Relaxed surfaces of ScSiLa2 (I4/mmm)

Miller indices refer to the conventional cell with roughly a = 4.3 Å, c = 24.5 Å. A slab's termination, or an adsorbate's site, needn't be the most stable one. Unless it was free, the lattice is the bulk crystal's, which may come from another functional.

A (001) slab (4 La, 2 Sc and 2 Si atoms, net moment 2.9 μB), relaxed in r2SCAN:
8
Lattice="4.2909 0 0 0 4.2909 0 0 0 26.0973" pbc="T T F"
La 0 0 8.051
La 2.145 2.145 10.151
Si 0 0 11.134
Sc 2.145 0 13.049
Sc 0 2.145 13.049
Si 0 0 14.963
La 2.145 2.145 15.946
La 0 0 18.047
